Relaxed structures: Cu11Sb3 with Ni on 4 of 22 Cu sites

The cell and atoms relaxed within their starting symmetry. The learned potential PET-MAD chose the sites of any additives.

The crystal (Cu18Ni4Sb6), relaxed in r2SCAN:
{"group": "Cm", "cell": {"a": 9.338, "b": 8.539, "c": 9.806, "beta": 104.16}, "sites": [["Cu", "2a", 0.0452, 0, 0.8589], ["Cu", "2a", 0.11, 0, 0.1431], ["Cu", "2a", 0.1902, 0, 0.4343], ["Cu", "2a", 0.1909, 0.5, 0.4374], ["Cu", "2a", 0.2767, 0, 0.703], ["Cu", "2a", 0.2768, 0.5, 0.704], ["Cu", "2a", 0.4193, 0.5, 0.2991], ["Cu", "2a", 0.4232, 0, 0.2964], ["Cu", "2a", 0.472, 0, 0.5616], ["Cu", "2a", 0.4764, 0.5, 0.5656], ["Cu", "4b", 0.0253, 0.2495, 0.4295], ["Cu", "4b", 0.15, 0.2463, 0.0021], ["Cu", "4b", 0.3122, 0.2505, 0.5677], ["Cu", "4b", 0.388, 0.2515, 0.855], ["Ni", "2a", 0.0464, 0.5, 0.8536], ["Ni", "2a", 0.1216, 0.5, 0.1488], ["Ni", "4b", 0.4482, 0.2531, 0.1437], ["Sb", "2a", 0.3261, 0.5, 0.0041], ["Sb", "2a", 0.3526, 0, 0.0052], ["Sb", "4b", 0.0981, 0.2542, 0.7123], ["Sb", "4b", 0.2345, 0.2525, 0.2823]]}
